Relaxed structures: Zn0.5Cd0.5Se/Cd0.375Mg0.625S0.8125Se0.1875 on InP(001)

Each layer is strained to the substrate's lattice, and an alloy is one quasirandom cell.

Bulk Cd0.375Mg0.625S0.8125Se0.1875, strained in its (001) plane (6 Cd, 10 Mg, 13 S and 3 Se atoms), relaxed in r2SCAN+rVV10:
32
Lattice="8.3226 0 0 0 8.3226 0 0 0 11.2146" pbc="T T T"
Cd 8.319 0.033 0.643
Mg 4.161 0.074 0.7
Mg 0.006 4.148 0.699
Mg 4.158 4.086 0.749
S 2.064 4.063 2.028
S 6.26 4.072 2.032
S 2.12 0.082 2.069
S 6.2 0.086 2.073
Cd 2.051 6.22 3.374
Cd 6.27 6.233 3.395
Mg 2.083 2.088 3.489
Mg 6.237 2.089 3.501
S 0.007 2.094 4.791
S 4.152 2.148 4.843
S 0.008 6.23 4.878
Se 4.151 6.172 4.949
Cd 0.054 0.03 6.271
Cd 4.106 0.08 6.339
Cd 0.006 4.131 6.329
Mg 4.159 4.058 6.383
S 2.055 0.039 7.845
Se 6.266 0.013 7.839
S 2.123 4.149 7.765
S 6.202 4.127 7.758
Mg 2.033 6.236 9.096
Mg 2.083 2.121 9.161
Mg 6.239 2.157 9.216
Mg 6.295 6.143 9.158
S 4.149 2.099 10.522
S 0.012 2.173 10.471
S 0.017 6.172 10.51
Se 4.149 6.225 10.558

A superlattice of the two layers (21 Cd, 15 Mg, 20 S, 28 Se and 12 Zn atoms), relaxed in r2SCAN:
96
Lattice="8.3226 0 0 0 8.3226 0 0 0 34.4424" pbc="T T T"
Zn 0.028 0.037 0.702
Cd 0.029 4.128 0.723
Cd 4.136 0.102 0.804
Cd 4.131 4.043 0.805
Se 6.383 0.123 2.183
Se 1.942 0.016 2.276
Se 6.265 4.052 2.325
Se 2.058 4.156 2.415
Zn 2.035 2.045 3.701
Zn 6.307 2.044 3.705
Zn 2.046 6.287 3.689
Cd 6.29 6.297 3.711
Se 4.166 1.961 4.969
Se 0.012 2.079 5.12
Se 4.043 6.354 5.099
Se 0.131 6.243 5.225
Zn 0.037 0.033 6.511
Zn 4.124 0.041 6.498
Zn 0.036 4.127 6.52
Cd 4.115 4.113 6.511
Se 6.242 0.007 7.776
Se 2.08 0.126 7.903
Se 6.356 4.165 7.913
Se 1.956 4.053 8.043
Zn 2.045 2.043 9.446
Cd 2.032 6.299 9.444
Cd 6.305 2.035 9.468
Cd 6.301 6.299 9.456
Se 4.05 2.066 10.845
Se 0.137 1.944 11.006
Se 4.163 6.25 10.976
Se 0.009 6.369 11.139
Cd 4.108 0.04 12.537
Cd 0.05 4.116 12.519
Cd 4.1 4.115 12.498
Zn 0.049 0.035 12.573
Se 6.338 0.12 13.959
Se 6.226 4.044 14.035
Se 1.983 8.315 14.114
Se 2.088 4.172 14.191
Zn 2.077 2.061 15.478
Zn 6.237 2.059 15.457
Zn 2.071 6.263 15.525
Cd 6.241 6.265 15.457
Se 4.165 2.046 16.817
Se 8.31 2.134 16.797
Se 0.088 6.2 16.965
Se 4.063 6.262 16.965
Mg 4.144 0.039 18.41
Cd 0.006 0.067 18.415
Mg 0.001 4.105 18.414
Mg 4.149 4.11 18.355
S 2.086 4.049 19.704
S 6.226 4.071 19.699
S 2.143 0.097 19.818
S 6.171 0.086 19.792
Cd 2.053 6.203 21.071
Cd 6.262 6.219 21.098
Mg 2.102 2.111 21.206
Mg 6.211 2.104 21.193
S 8.32 2.099 22.473
S 4.155 2.165 22.567
S 0.006 6.223 22.575
Se 4.146 6.169 22.659
Cd 0.05 0.034 23.967
Cd 4.107 0.083 24.043
Cd 0 4.124 24.03
Mg 4.155 4.073 24.102
Se 6.265 0.021 25.549
S 2.121 4.132 25.467
S 6.196 4.131 25.46
S 2.054 0.025 25.55
Mg 2.044 6.213 26.792
Mg 2.093 2.107 26.861
Mg 6.224 2.171 26.92
Mg 6.278 6.144 26.852
S 0.012 2.183 28.146
S 4.146 2.112 28.24
S 0.014 6.149 28.179
Se 4.147 6.207 28.271
Cd 8.317 0.022 29.497
Mg 4.165 0.071 29.608
Mg 0.012 4.142 29.6
Mg 4.153 4.084 29.712
S 2.105 0.081 30.931
S 6.218 0.087 30.945
S 2.035 4.079 30.979
S 6.291 4.073 30.968
Cd 2.006 6.265 32.304
Cd 6.324 6.256 32.306
Mg 2.05 2.055 32.375
Mg 6.283 2.061 32.401
S 4.152 2.079 33.638
S 0.023 1.965 33.764
Se 4.164 6.23 33.797
S 0.006 6.36 33.879
